Relaxed structures: P4/mbm Mo3B2(100) on F-43m BeTe(110)

6 cells of Mo3B2(100) on 5 of BeTe(110), with [01-1] along [1-1-2]; the film is strained by +2.1% and −2.7% in the plane and +0.3% along its normal. The learned potential PET-MAD placed the film on the substrate, for up to three pairs of terminations. DFT then relaxed up to 6 Å on each side of the interface, with the rest of the substrate held and the rest of the film rigid, and the same atoms of each slab alone.

The interface (48 B, 50 Be, 72 Mo and 50 Te atoms), relaxed in r2SCAN+rVV10:
220
Lattice="3.9915 5.6448 0 -11.9745 11.2897 0 0 0 44.8" pbc="T T F"
Te 0.005 1.301 6.934
Te -3.986 6.946 6.934
Te 0.005 6.946 6.934
Te -7.978 12.591 6.934
Te -3.986 12.591 6.934
Be -1.991 2.413 7.575
Be -5.982 8.058 7.575
Be -1.991 8.058 7.575
Be -9.974 13.702 7.575
Be -5.982 13.702 7.575
Be 0.002 0.013 9.016
Be -3.989 5.658 9.016
Be 0.002 5.658 9.016
Be -7.981 11.303 9.016
Be -3.989 11.303 9.016
Te -1.993 4.237 9.098
Te 1.998 4.237 9.098
Te -9.976 9.882 9.098
Te -5.985 9.882 9.098
Te -1.993 9.882 9.098
Te 0.002 1.399 11.063
Be -1.994 2.812 11.089
Te -3.99 7.044 11.063
Te 0.002 7.044 11.063
Be -5.985 8.457 11.089
Be -1.994 8.457 11.089
Te -7.981 12.689 11.063
Te -3.99 12.689 11.063
Be -9.977 14.102 11.089
Be -5.985 14.102 11.089
Be 0 0 13.059
Te -1.996 4.234 13.059
Te 1.996 4.234 13.059
Be -3.992 5.645 13.059
Be 0 5.645 13.059
Te -9.979 9.879 13.059
Te -5.987 9.879 13.059
Te -1.996 9.879 13.059
Be -7.983 11.29 13.059
Be -3.992 11.29 13.059
Te 0 1.411 15.055
Be -1.996 2.822 15.055
Be 1.996 2.822 15.055
Te -3.992 7.056 15.055
Te 0 7.056 15.055
Be -5.987 8.467 15.055
Be -1.996 8.467 15.055
Te -7.983 12.701 15.055
Te -3.992 12.701 15.055
Be -5.987 14.112 15.055
Be 0 0 17.051
Te -1.996 4.234 17.051
Te 1.996 4.234 17.051
Be -3.992 5.645 17.051
Be 0 5.645 17.051
Te -9.979 9.879 17.051
Te -5.987 9.879 17.051
Te -1.996 9.879 17.051
Be -7.983 11.29 17.051
Be -3.992 11.29 17.051
Te 0 1.411 19.047
Be -1.996 2.822 19.047
Be 1.996 2.822 19.047
Te -3.992 7.056 19.047
Te 0 7.056 19.047
Be -5.987 8.467 19.047
Be -1.996 8.467 19.047
Te -7.983 12.701 19.047
Te -3.992 12.701 19.047
Be -5.987 14.112 19.047
Te -2.006 4.282 20.931
Be -7.97 16.864 20.933
Be -3.997 5.642 21.027
Te -9.946 9.939 20.971
Be -3.997 11.211 20.984
Te 1.987 4.237 21.067
Be -0.004 5.667 21.106
Te -1.98 9.85 21.07
Te -6 9.877 21.072
Be -7.958 11.376 21.114
Be -2.049 2.683 22.662
Te 0.011 1.379 22.815
Be -5.949 8.258 22.873
Te -4.06 12.73 22.862
Be -6.001 14.146 22.861
Be -2.041 8.382 23.029
Be -9.926 13.999 22.954
Te -3.95 6.923 23.1
Te 0.005 7.019 23.212
Te -7.918 12.728 23.191
Te -1.708 3.835 24.684
Be -0.579 0.62 24.964
Te -9.603 9.909 24.983
Te -2.579 9.982 25.093
Be -4.492 12.418 25.218
Te 1.984 4.117 25.338
Te -6.006 8.498 25.461
Be 1.148 6.475 25.638
Be -4.492 5.51 26.401
Be -7.112 11.277 26.405
Mo -3.542 7.799 26.642
Mo -0.866 2.226 26.742
Mo -4.804 10.588 26.737
Mo -6.162 13.508 26.719
Mo -2.159 5.131 26.84
Mo -7.506 16.321 26.771
B 1.253 6.918 27.511
B -6.765 9.703 27.547
B -8.091 12.494 27.53
B -4.04 4.055 27.573
B 2.635 4.101 27.599
B -5.393 6.81 27.565
Mo -7.671 7.43 27.745
Mo 0.361 4.617 27.844
Mo -8.988 10.246 27.779
Mo -2.29 10.246 27.837
Mo -1.017 7.391 27.885
Mo -10.398 12.986 27.863
Mo -2.298 3.23 28.746
Mo -7.631 14.462 28.73
Mo -3.637 6.032 28.823
Mo 3.002 6.051 28.793
Mo -4.98 8.818 28.758
Mo -6.292 11.657 28.796
B -2.791 8.229 29.023
B -10.764 11.046 29.049
B -4.103 11.056 29.008
B -5.429 13.869 29.011
B -0.112 2.59 29.065
B -1.426 5.423 29.082
Mo 1.913 3.656 29.726
Mo 0.594 6.515 29.741
Mo -8.718 12.134 29.747
Mo -6.07 6.512 29.769
Mo -7.392 9.313 29.754
Mo -0.734 9.326 29.764
B -1.325 1.964 30.478
B -2.663 4.776 30.49
B -3.991 7.605 30.486
B -5.329 10.406 30.475
B -6.662 13.226 30.474
B -7.992 16.056 30.464
Mo 0.859 1.323 30.832
Mo -0.472 4.158 30.833
Mo -1.806 6.981 30.832
Mo -9.81 9.779 30.784
Mo -3.147 9.794 30.8
Mo -4.471 12.618 30.805
Mo 2.176 5.55 31.726
Mo -4.481 5.552 31.739
Mo -5.804 8.385 31.741
Mo 0.852 8.371 31.735
Mo -7.14 11.198 31.723
Mo -8.469 14.024 31.729
B 1.326 3.361 32.092
B -0.005 6.19 32.097
B -7.997 9.002 32.088
B -1.34 9.013 32.097
B -9.32 11.828 32.098
B -2.674 11.832 32.093
Mo -0.73 2.264 32.783
Mo -2.06 5.087 32.783
Mo -3.391 7.909 32.783
Mo -11.374 10.731 32.783
Mo -4.721 10.731 32.783
Mo -6.052 13.554 32.783
B -4.118 3.994 33.456
B 2.535 3.994 33.456
B -5.448 6.817 33.456
B 1.204 6.817 33.456
B -6.779 9.639 33.456
B -8.109 12.461 33.456
Mo 0.324 4.599 33.807
Mo -7.659 7.421 33.807
Mo -1.007 7.421 33.807
Mo -8.99 10.244 33.807
Mo -2.337 10.244 33.807
Mo -10.32 13.066 33.807
Mo -2.283 3.212 34.718
Mo -3.613 6.035 34.718
Mo 3.039 6.035 34.718
Mo -4.944 8.857 34.718
Mo -6.274 11.68 34.718
Mo -7.605 14.502 34.718
B -0.105 2.591 35.193
B -1.435 5.413 35.193
B -2.766 8.235 35.193
B -10.749 11.058 35.193
B -4.096 11.058 35.193
B -5.427 13.88 35.193
Mo 1.954 3.684 35.753
Mo -6.029 6.507 35.753
Mo 0.624 6.507 35.753
Mo -7.359 9.329 35.753
Mo -0.707 9.329 35.753
Mo -8.69 12.152 35.753
B -1.321 1.947 36.483
B -2.651 4.769 36.483
B -3.982 7.591 36.483
B -5.312 10.414 36.483
B -6.643 13.236 36.483
B -7.973 16.059 36.483
Mo 0.855 1.336 36.908
Mo -0.475 4.159 36.908
Mo -1.806 6.981 36.908
Mo -9.789 9.804 36.908
Mo -3.136 9.804 36.908
Mo -4.467 12.626 36.908
Mo -4.512 5.525 37.605
Mo 2.141 5.525 37.605
Mo -5.842 8.348 37.605
Mo 0.81 8.348 37.605
Mo -7.173 11.17 37.605
Mo -8.503 13.992 37.605
B 1.406 3.396 37.911
B -6.577 6.218 37.911
B 0.076 6.218 37.911
B -7.907 9.04 37.911
B -1.255 9.04 37.911
B -9.238 11.863 37.911

The strained slab of P4/mbm Mo3B2(100) alone (48 B and 72 Mo atoms), relaxed in r2SCAN+rVV10:
120
Lattice="3.9915 5.6448 0 -11.9745 11.2897 0 0 0 25.6" pbc="T T F"
Mo -0.828 2.233 7.239
Mo -2.158 5.056 7.239
Mo -3.489 7.878 7.239
Mo -4.819 10.701 7.239
Mo -6.15 13.523 7.239
Mo -7.48 16.345 7.239
B -4.084 4.05 7.964
B 2.569 4.05 7.964
B -5.414 6.872 7.964
B 1.238 6.872 7.964
B -6.745 9.695 7.964
B -8.075 12.517 7.964
Mo 0.318 4.581 8.289
Mo -7.665 7.403 8.289
Mo -1.012 7.403 8.289
Mo -8.995 10.226 8.289
Mo -2.343 10.226 8.289
Mo -10.326 13.048 8.289
Mo -2.3 3.204 9.121
Mo -3.63 6.026 9.121
Mo 3.022 6.026 9.121
Mo -4.961 8.849 9.121
Mo -6.291 11.671 9.121
Mo -7.622 14.493 9.121
B -0.115 2.585 9.484
B -1.445 5.408 9.484
B -2.776 8.23 9.484
B -10.759 11.053 9.484
B -4.106 11.053 9.484
B -5.437 13.875 9.484
Mo 1.931 3.677 10.18
Mo -6.052 6.5 10.18
Mo 0.6 6.5 10.18
Mo -7.383 9.322 10.18
Mo -0.73 9.322 10.18
Mo -8.713 12.145 10.18
B -1.337 1.949 10.879
B -2.667 4.771 10.879
B -3.998 7.594 10.879
B -5.328 10.416 10.879
B -6.659 13.238 10.879
B -7.989 16.061 10.879
Mo 0.836 1.315 11.231
Mo -0.495 4.138 11.231
Mo -1.825 6.96 11.231
Mo -9.808 9.782 11.231
Mo -3.156 9.782 11.231
Mo -4.486 12.605 11.231
Mo -4.473 5.552 12.137
Mo 2.179 5.552 12.137
Mo -5.804 8.374 12.137
Mo 0.849 8.374 12.137
Mo -7.134 11.197 12.137
Mo -8.465 14.019 12.137
B 1.319 3.361 12.519
B -0.012 6.183 12.519
B -7.995 9.005 12.519
B -1.342 9.005 12.519
B -9.325 11.828 12.519
B -2.672 11.828 12.519
Mo -0.733 2.26 13.202
Mo -2.063 5.082 13.202
Mo -3.394 7.905 13.202
Mo -11.377 10.727 13.202
Mo -4.724 10.727 13.202
Mo -6.055 13.55 13.202
B -4.12 3.99 13.876
B 2.532 3.99 13.876
B -5.451 6.813 13.876
B 1.202 6.813 13.876
B -6.781 9.635 13.876
B -8.112 12.457 13.876
Mo 0.321 4.595 14.226
Mo -7.662 7.417 14.226
Mo -1.009 7.417 14.226
Mo -8.992 10.24 14.226
Mo -2.34 10.24 14.226
Mo -10.323 13.062 14.226
Mo -2.285 3.208 15.137
Mo -3.616 6.031 15.137
Mo 3.036 6.031 15.137
Mo -4.947 8.853 15.137
Mo -6.277 11.676 15.137
Mo -7.608 14.498 15.137
B -0.107 2.586 15.612
B -1.438 5.409 15.612
B -2.768 8.231 15.612
B -10.751 11.054 15.612
B -4.099 11.054 15.612
B -5.429 13.876 15.612
Mo 1.952 3.68 16.172
Mo -6.031 6.503 16.172
Mo 0.621 6.503 16.172
Mo -7.362 9.325 16.172
Mo -0.709 9.325 16.172
Mo -8.692 12.148 16.172
B -1.323 1.943 16.902
B -2.654 4.765 16.902
B -3.984 7.587 16.902
B -5.315 10.41 16.902
B -6.645 13.232 16.902
B -7.976 16.055 16.902
Mo 0.853 1.332 17.328
Mo -0.478 4.155 17.328
Mo -1.808 6.977 17.328
Mo -9.791 9.8 17.328
Mo -3.139 9.8 17.328
Mo -4.469 12.622 17.328
Mo -4.514 5.521 18.024
Mo 2.138 5.521 18.024
Mo -5.845 8.344 18.024
Mo 0.807 8.344 18.024
Mo -7.176 11.166 18.024
Mo -8.506 13.988 18.024
B 1.404 3.392 18.33
B -6.579 6.214 18.33
B 0.073 6.214 18.33
B -7.91 9.036 18.33
B -1.257 9.036 18.33
B -9.24 11.859 18.33

The interface (48 B, 50 Be, 72 Mo and 50 Te atoms), relaxed in r2SCAN+rVV10:
220
Lattice="3.9915 5.6448 0 -11.9745 11.2897 0 0 0 44.8" pbc="T T F"
Te 0.005 1.301 7.108
Te -3.986 6.946 7.108
Te 0.005 6.946 7.108
Te -7.978 12.591 7.108
Te -3.986 12.591 7.108
Be -1.991 2.413 7.749
Be -5.982 8.058 7.749
Be -1.991 8.058 7.749
Be -9.974 13.702 7.749
Be -5.982 13.702 7.749
Be 0.002 0.013 9.189
Be -3.989 5.658 9.189
Be 0.002 5.658 9.189
Be -7.981 11.303 9.189
Be -3.989 11.303 9.189
Te -1.993 4.237 9.272
Te 1.998 4.237 9.272
Te -9.976 9.882 9.272
Te -5.985 9.882 9.272
Te -1.993 9.882 9.272
Te 0.002 1.399 11.236
Te -3.99 7.044 11.236
Te 0.002 7.044 11.236
Te -7.981 12.689 11.236
Te -3.99 12.689 11.236
Be -1.994 2.812 11.262
Be -5.985 8.457 11.262
Be -1.994 8.457 11.262
Be -9.977 14.102 11.262
Be -5.985 14.102 11.262
Be 0 0 13.233
Te -1.996 4.234 13.233
Te 1.996 4.234 13.233
Be -3.992 5.645 13.233
Be 0 5.645 13.233
Te -9.979 9.879 13.233
Te -5.987 9.879 13.233
Te -1.996 9.879 13.233
Be -7.983 11.29 13.233
Be -3.992 11.29 13.233
Te 0 1.411 15.228
Be -1.996 2.822 15.228
Be 1.996 2.822 15.228
Te -3.992 7.056 15.228
Te 0 7.056 15.228
Be -5.987 8.467 15.228
Be -1.996 8.467 15.228
Te -7.983 12.701 15.228
Te -3.992 12.701 15.228
Be -5.987 14.112 15.228
Be 0 0 17.224
Te -1.996 4.234 17.224
Te 1.996 4.234 17.224
Be -3.992 5.645 17.224
Be 0 5.645 17.224
Te -9.979 9.879 17.224
Te -5.987 9.879 17.224
Te -1.996 9.879 17.224
Be -7.983 11.29 17.224
Be -3.992 11.29 17.224
Te 0 1.411 19.22
Be -1.996 2.822 19.22
Be 1.996 2.822 19.22
Te -3.992 7.056 19.22
Te 0 7.056 19.22
Be -5.987 8.467 19.22
Be -1.996 8.467 19.22
Te -7.983 12.701 19.22
Te -3.992 12.701 19.22
Be -5.987 14.112 19.22
Te -1.993 4.367 21.11
Te 2.042 4.263 21.213
Be -4.078 5.604 21.209
Te -9.98 9.88 21.224
Te -6.013 9.881 21.154
Be -4.009 11.225 21.206
Be -11.956 11.28 21.179
Be -7.981 11.293 21.239
Be 0.065 5.72 21.281
Te -2.043 9.765 21.279
Be -6.045 8.31 22.928
Te 0.014 1.593 23.014
Be -1.949 3.002 23.017
Be -9.852 14.058 23.109
Be -2.084 8.204 23.223
Te -4.075 12.642 23.206
Be -6.029 14.084 23.182
Te -4.178 6.845 23.286
Te -7.941 12.606 23.322
Te 0.192 7.115 23.35
Te -1.633 4.516 25.015
Te -6.357 9.375 25.134
Te -10.302 10.196 25.132
Te 1.835 3.784 25.319
Be -0.275 1.651 25.377
Te -2.215 9.264 25.42
Be -5.413 6.039 25.63
Be 1.353 6.175 25.563
Be -7.989 11.288 25.6
Be -3.836 12.307 25.68
Mo -1.836 2.678 27.012
Mo -3.087 5.49 27.048
Mo 3.569 5.461 26.951
Mo -4.392 8.461 27.031
Mo -5.683 11.21 27.073
Mo -7.062 14.014 27.056
B -5.088 6.312 27.432
B -7.79 11.891 27.404
B 1.457 6.224 27.457
B -6.5 9.044 27.51
B 0.134 9.061 27.494
B -9.157 14.679 27.472
Mo 0.785 2.33 27.645
Mo -3.095 10.885 27.598
Mo -0.525 5.109 27.772
Mo -1.828 7.977 27.811
Mo -9.788 10.784 27.813
Mo -4.544 13.599 27.866
B 2.717 6.818 28.596
B -3.915 6.918 28.612
B -5.241 9.702 28.643
B -6.621 12.505 28.642
B -7.926 15.324 28.636
B -2.627 4.041 28.655
Mo -8.884 13.071 29.046
Mo -4.854 4.634 29.09
Mo 1.796 4.618 29.051
Mo 0.456 7.418 29.09
Mo -6.188 7.452 29.058
Mo -7.515 10.252 29.054
Mo -0.788 3.229 29.784
Mo -2.127 6.06 29.834
Mo -3.441 8.928 29.833
Mo -11.444 11.726 29.805
Mo -4.785 11.737 29.845
Mo -6.133 14.556 29.837
B 0.019 5.42 30.245
B -2.639 11.089 30.246
B 1.343 2.603 30.261
B -7.959 8.273 30.277
B -1.302 8.254 30.265
B -9.297 11.083 30.255
Mo -3.212 3.729 30.933
Mo 2.101 6.536 30.936
Mo -4.54 6.573 30.933
Mo -5.867 9.37 30.945
Mo -7.21 12.191 30.932
Mo -8.539 15.016 30.931
B 0.154 1.98 31.562
B -1.161 4.8 31.566
B -2.497 7.638 31.574
B -10.486 10.467 31.574
B -3.821 10.461 31.576
B -5.161 13.287 31.583
Mo 1.037 4.191 32.009
Mo -6.947 7.034 32.013
Mo -0.29 7.026 32.027
Mo -8.277 9.858 32.013
Mo -1.623 9.855 32.02
Mo -9.607 12.673 32.012
Mo -1.634 2.787 32.892
Mo -2.964 5.61 32.892
Mo 3.688 5.61 32.892
Mo -4.295 8.432 32.892
Mo -5.625 11.255 32.892
Mo -6.956 14.077 32.892
B -5.153 6.227 33.278
B 1.5 6.227 33.278
B -6.484 9.049 33.278
B 0.169 9.049 33.278
B -7.814 11.872 33.278
B -9.145 14.694 33.278
Mo 0.768 2.31 33.905
Mo -0.562 5.132 33.905
Mo -1.893 7.955 33.905
Mo -9.876 10.777 33.905
Mo -3.223 10.777 33.905
Mo -4.554 13.599 33.905
B -2.633 4.031 34.611
B -3.964 6.854 34.611
B 2.689 6.853 34.611
B -5.294 9.676 34.611
B -6.625 12.498 34.611
B -7.955 15.321 34.611
Mo -4.786 4.658 35.026
Mo 1.866 4.658 35.026
Mo -6.117 7.481 35.026
Mo 0.536 7.481 35.026
Mo -7.447 10.303 35.026
Mo -8.777 13.126 35.026
Mo -0.852 3.221 35.842
Mo -2.182 6.044 35.842
Mo -3.513 8.866 35.842
Mo -11.496 11.689 35.842
Mo -4.843 11.689 35.842
Mo -6.174 14.511 35.842
B 1.381 2.627 36.206
B 0.05 5.45 36.206
B -7.933 8.272 36.206
B -1.28 8.272 36.206
B -9.263 11.095 36.206
B -2.611 11.095 36.206
Mo -3.212 3.706 37.028
Mo -4.542 6.529 37.028
Mo 2.111 6.529 37.028
Mo -5.873 9.351 37.028
Mo -7.203 12.173 37.028
Mo -8.534 14.996 37.028
B 0.21 2.037 37.436
B -1.121 4.859 37.436
B -2.451 7.682 37.436
B -10.434 10.504 37.436
B -3.782 10.504 37.436
B -5.112 13.326 37.436
Mo 0.925 4.142 37.785
Mo -7.058 6.964 37.785
Mo -0.405 6.964 37.785
Mo -8.388 9.787 37.785
Mo -1.736 9.787 37.785
Mo -9.719 12.609 37.785

The strained slab of P4/mbm Mo3B2(100) alone (48 B and 72 Mo atoms), relaxed in r2SCAN+rVV10:
120
Lattice="3.9915 5.6448 0 -11.9745 11.2897 0 0 0 24" pbc="T T F"
Mo -1.679 2.814 6.671
Mo -3.009 5.636 6.671
Mo 3.643 5.636 6.672
Mo -4.34 8.459 6.672
Mo -5.67 11.281 6.672
Mo -7.001 14.104 6.672
B -5.093 6.333 6.994
B 1.559 6.333 6.994
B -6.424 9.155 6.994
B 0.229 9.155 6.994
B -7.754 11.978 6.994
B -9.085 14.8 6.994
Mo 0.842 2.378 7.377
Mo -0.489 5.2 7.377
Mo -8.472 8.023 7.377
Mo -1.819 8.023 7.377
Mo -9.802 10.845 7.377
Mo -3.15 10.845 7.377
B -1.265 1.289 8.23
B -2.595 4.111 8.23
B -3.926 6.934 8.23
B -5.256 9.756 8.23
B -6.587 12.578 8.23
B -7.917 15.401 8.23
Mo -4.857 4.672 8.622
Mo 1.795 4.672 8.622
Mo -6.188 7.495 8.622
Mo 0.465 7.495 8.622
Mo -7.518 10.317 8.622
Mo -8.849 13.139 8.622
Mo -0.784 3.315 9.404
Mo -2.114 6.137 9.404
Mo -3.445 8.96 9.404
Mo -11.428 11.782 9.404
Mo -4.775 11.782 9.404
Mo -6.106 14.604 9.404
B 1.372 2.682 9.829
B 0.041 5.504 9.829
B -7.941 8.327 9.829
B -1.289 8.327 9.829
B -9.272 11.149 9.829
B -2.62 11.149 9.829
Mo -3.206 3.791 10.505
Mo -4.536 6.613 10.505
Mo 2.116 6.613 10.505
Mo -5.867 9.436 10.505
Mo -7.197 12.258 10.505
Mo -8.528 15.08 10.505
B 0.175 2.055 11.151
B -1.155 4.877 11.151
B -2.486 7.699 11.151
B -10.469 10.522 11.151
B -3.816 10.522 11.151
B -5.147 13.344 11.151
Mo 1.046 4.272 11.586
Mo -6.937 7.094 11.586
Mo -0.285 7.094 11.586
Mo -8.268 9.916 11.586
Mo -1.615 9.916 11.586
Mo -9.598 12.739 11.586
Mo -1.621 2.852 12.461
Mo -2.952 5.675 12.461
Mo 3.701 5.675 12.461
Mo -4.282 8.497 12.461
Mo -5.613 11.32 12.461
Mo -6.943 14.142 12.461
B -5.14 6.292 12.848
B 1.512 6.292 12.848
B -6.471 9.114 12.848
B 0.182 9.114 12.848
B -7.801 11.937 12.848
B -9.132 14.759 12.848
Mo 0.781 2.375 13.474
Mo -0.549 5.197 13.474
Mo -1.88 8.02 13.474
Mo -9.863 10.842 13.474
Mo -3.21 10.842 13.474
Mo -4.541 13.665 13.474
B -1.29 1.274 14.181
B -2.62 4.096 14.181
B -3.951 6.919 14.181
B -5.281 9.741 14.181
B -6.612 12.563 14.181
B -7.942 15.386 14.181
Mo -4.773 4.723 14.595
Mo 1.879 4.723 14.595
Mo -6.104 7.546 14.595
Mo 0.549 7.546 14.595
Mo -7.434 10.368 14.595
Mo -8.765 13.191 14.595
Mo -0.839 3.287 15.412
Mo -2.17 6.109 15.412
Mo -3.5 8.931 15.412
Mo -11.483 11.754 15.412
Mo -4.831 11.754 15.412
Mo -6.161 14.576 15.412
B 1.394 2.692 15.776
B 0.063 5.515 15.776
B -7.92 8.337 15.776
B -1.267 8.337 15.776
B -9.25 11.16 15.776
B -2.598 11.16 15.776
Mo -3.199 3.771 16.597
Mo -4.529 6.594 16.597
Mo 2.123 6.594 16.597
Mo -5.86 9.416 16.597
Mo -7.19 12.238 16.597
Mo -8.521 15.061 16.597
B 0.223 2.102 17.005
B -1.108 4.924 17.005
B -2.438 7.747 17.005
B -10.421 10.569 17.005
B -3.769 10.569 17.005
B -5.099 13.392 17.005
Mo 0.938 4.207 17.354
Mo -7.045 7.029 17.354
Mo -0.393 7.029 17.354
Mo -8.376 9.852 17.354
Mo -1.723 9.852 17.354
Mo -9.706 12.674 17.354

The interface (48 B, 50 Be, 72 Mo and 50 Te atoms), relaxed in r2SCAN+rVV10:
220
Lattice="3.9915 5.6448 0 -11.9745 11.2897 0 0 0 44.8" pbc="T T F"
Te 0.005 1.301 7.008
Te -3.986 6.946 7.008
Te 0.005 6.946 7.008
Te -7.978 12.591 7.008
Te -3.986 12.591 7.008
Be -1.991 2.413 7.649
Be -5.982 8.058 7.649
Be -1.991 8.058 7.649
Be -9.974 13.702 7.649
Be -5.982 13.702 7.649
Be 0.002 0.013 9.089
Be -3.989 5.658 9.089
Be 0.002 5.658 9.089
Be -7.981 11.303 9.089
Be -3.989 11.303 9.089
Te -1.993 4.237 9.172
Te 1.998 4.237 9.172
Te -9.976 9.882 9.172
Te -5.985 9.882 9.172
Te -1.993 9.882 9.172
Te 0.002 1.399 11.136
Te -3.99 7.044 11.136
Te 0.002 7.044 11.136
Te -7.981 12.689 11.136
Te -3.99 12.689 11.136
Be -1.994 2.812 11.163
Be -5.985 8.457 11.163
Be -1.994 8.457 11.163
Be -9.977 14.102 11.163
Be -5.985 14.102 11.163
Be 0 0 13.133
Te -1.996 4.234 13.133
Te 1.996 4.234 13.133
Be -3.992 5.645 13.133
Be 0 5.645 13.133
Te -9.979 9.879 13.133
Te -5.987 9.879 13.133
Te -1.996 9.879 13.133
Be -7.983 11.29 13.133
Be -3.992 11.29 13.133
Te 0 1.411 15.129
Be -1.996 2.822 15.129
Be 1.996 2.822 15.129
Te -3.992 7.056 15.129
Te 0 7.056 15.129
Be -5.987 8.467 15.129
Be -1.996 8.467 15.129
Te -7.983 12.701 15.129
Te -3.992 12.701 15.129
Be -5.987 14.112 15.129
Be 0 0 17.124
Te -1.996 4.234 17.124
Te 1.996 4.234 17.124
Be -3.992 5.645 17.124
Be 0 5.645 17.124
Te -9.979 9.879 17.124
Te -5.987 9.879 17.124
Te -1.996 9.879 17.124
Be -7.983 11.29 17.124
Be -3.992 11.29 17.124
Te 0 1.411 19.12
Be -1.996 2.822 19.12
Be 1.996 2.822 19.12
Te -3.992 7.056 19.12
Te 0 7.056 19.12
Be -5.987 8.467 19.12
Be -1.996 8.467 19.12
Te -7.983 12.701 19.12
Te -3.992 12.701 19.12
Be -5.987 14.112 19.12
Te -1.985 4.321 21.028
Te 2.006 4.239 21.119
Be -3.944 5.737 21.135
Te -9.975 9.795 21.092
Te -6.008 9.838 21.12
Te -1.915 9.943 21.114
Be -3.988 11.226 21.104
Be -8.018 11.257 21.094
Be -7.953 16.86 21.059
Be 0.037 5.681 21.15
Be -1.98 2.714 22.754
Be -6.08 13.784 22.885
Te 0.034 1.433 22.957
Te -3.851 7.287 23.119
Be -6.085 8.357 23.06
Te -8.068 12.487 23.137
Be -9.881 14.052 23.056
Te 0.038 7.065 23.194
Be -1.815 8.654 23.163
Te -4.015 12.509 23.165
Te -1.726 3.937 24.888
Te -6.545 15.208 24.883
Te 2.021 4.181 25.128
Be -0.566 0.919 25.2
Be -3.16 6.452 25.235
Te -6.614 9.506 25.162
Te -1.457 10.22 25.182
Be -3.745 11.603 25.493
Be 0.877 6.291 25.557
Be -7.764 11.355 26.257
B 0.668 1.539 26.737
B -0.494 4.589 26.695
B -1.982 7.191 26.726
B -3.254 10.029 26.651
B -9.632 10.268 26.709
B -4.529 12.84 26.789
Mo -1.493 2.179 27.019
Mo -8.022 16.312 27.003
Mo -2.833 5.022 27.108
Mo -4.085 7.868 27.119
Mo -5.319 10.697 27.127
Mo -6.691 13.514 27.079
Mo 1.301 3.605 27.755
Mo -0.052 6.465 27.823
Mo -7.913 9.271 27.812
Mo -1.377 9.256 27.834
Mo -6.706 6.467 27.934
Mo -9.347 12.118 27.896
B 2.144 5.83 28.216
B -8.501 14.272 28.231
B -4.549 5.836 28.271
B -5.834 8.624 28.308
B 0.769 8.62 28.272
B -7.157 11.508 28.251
Mo 0.179 1.294 28.925
Mo -1.134 4.1 28.88
Mo -2.476 6.906 28.927
Mo -3.734 9.704 28.915
Mo -6.402 15.365 28.857
Mo -5.12 12.607 28.957
B 0.942 5.193 29.521
B -7.031 8.023 29.59
B -0.411 8.021 29.568
B -8.358 10.844 29.553
B -1.719 10.823 29.573
B -9.716 13.698 29.563
Mo -3.532 4.571 30.009
Mo 3.131 4.576 29.957
Mo -4.841 7.412 30.04
Mo 1.787 7.4 29.988
Mo -6.162 10.241 29.999
Mo -7.527 13.059 30.012
Mo 0.478 3.183 30.874
Mo -0.85 5.986 30.87
Mo -8.835 8.834 30.874
Mo -2.173 8.813 30.913
Mo -10.167 11.645 30.875
Mo -3.509 11.633 30.906
B -0.387 0.974 31.237
B -1.722 3.791 31.233
B -7.042 15.089 31.234
B -3.04 6.61 31.26
B -4.378 9.436 31.254
B -5.709 12.262 31.258
Mo -5.115 5.511 31.936
Mo 1.537 5.511 31.936
Mo -6.446 8.334 31.936
Mo 0.207 8.334 31.936
Mo -7.776 11.156 31.936
Mo -9.107 13.978 31.936
B 0.808 1.593 32.613
B -0.522 4.415 32.613
B -1.853 7.238 32.613
B -9.836 10.06 32.613
B -3.183 10.06 32.613
B -4.514 12.883 32.613
Mo -1.382 2.212 32.967
Mo -2.712 5.034 32.967
Mo -4.043 7.857 32.967
Mo -5.373 10.679 32.967
Mo -6.704 13.502 32.967
Mo -8.034 16.324 32.967
Mo 1.286 3.624 33.9
Mo -6.697 6.447 33.9
Mo -0.045 6.447 33.9
Mo -8.028 9.269 33.9
Mo -1.375 9.269 33.9
Mo -9.358 12.091 33.9
B -4.518 5.824 34.243
B 2.134 5.824 34.243
B -5.848 8.646 34.243
B 0.804 8.646 34.243
B -7.179 11.469 34.243
B -8.51 14.291 34.243
Mo 0.199 1.276 34.937
Mo -1.131 4.099 34.937
Mo -2.462 6.921 34.937
Mo -3.792 9.743 34.937
Mo -5.123 12.566 34.937
Mo -6.453 15.388 34.937
B 0.882 5.165 35.663
B -7.101 7.987 35.663
B -0.448 7.987 35.663
B -8.431 10.81 35.663
B -1.779 10.81 35.663
B -9.762 13.632 35.663
Mo -3.57 4.552 36.002
Mo 3.083 4.552 36.002
Mo -4.901 7.375 36.002
Mo 1.752 7.375 36.002
Mo -6.231 10.197 36.002
Mo -7.561 13.019 36.002
Mo 0.425 3.158 36.845
Mo -0.906 5.98 36.845
Mo -8.889 8.803 36.845
Mo -2.236 8.803 36.845
Mo -10.219 11.625 36.845
Mo -3.567 11.625 36.845
B -0.444 0.908 37.184
B -1.774 3.73 37.184
B -3.105 6.553 37.184
B -4.435 9.375 37.184
B -5.766 12.198 37.184
B -7.096 15.02 37.184
Mo -5.004 5.556 37.863
Mo 1.649 5.556 37.863
Mo -6.334 8.378 37.863
Mo 0.318 8.378 37.863
Mo -7.665 11.201 37.863
Mo -8.995 14.023 37.863
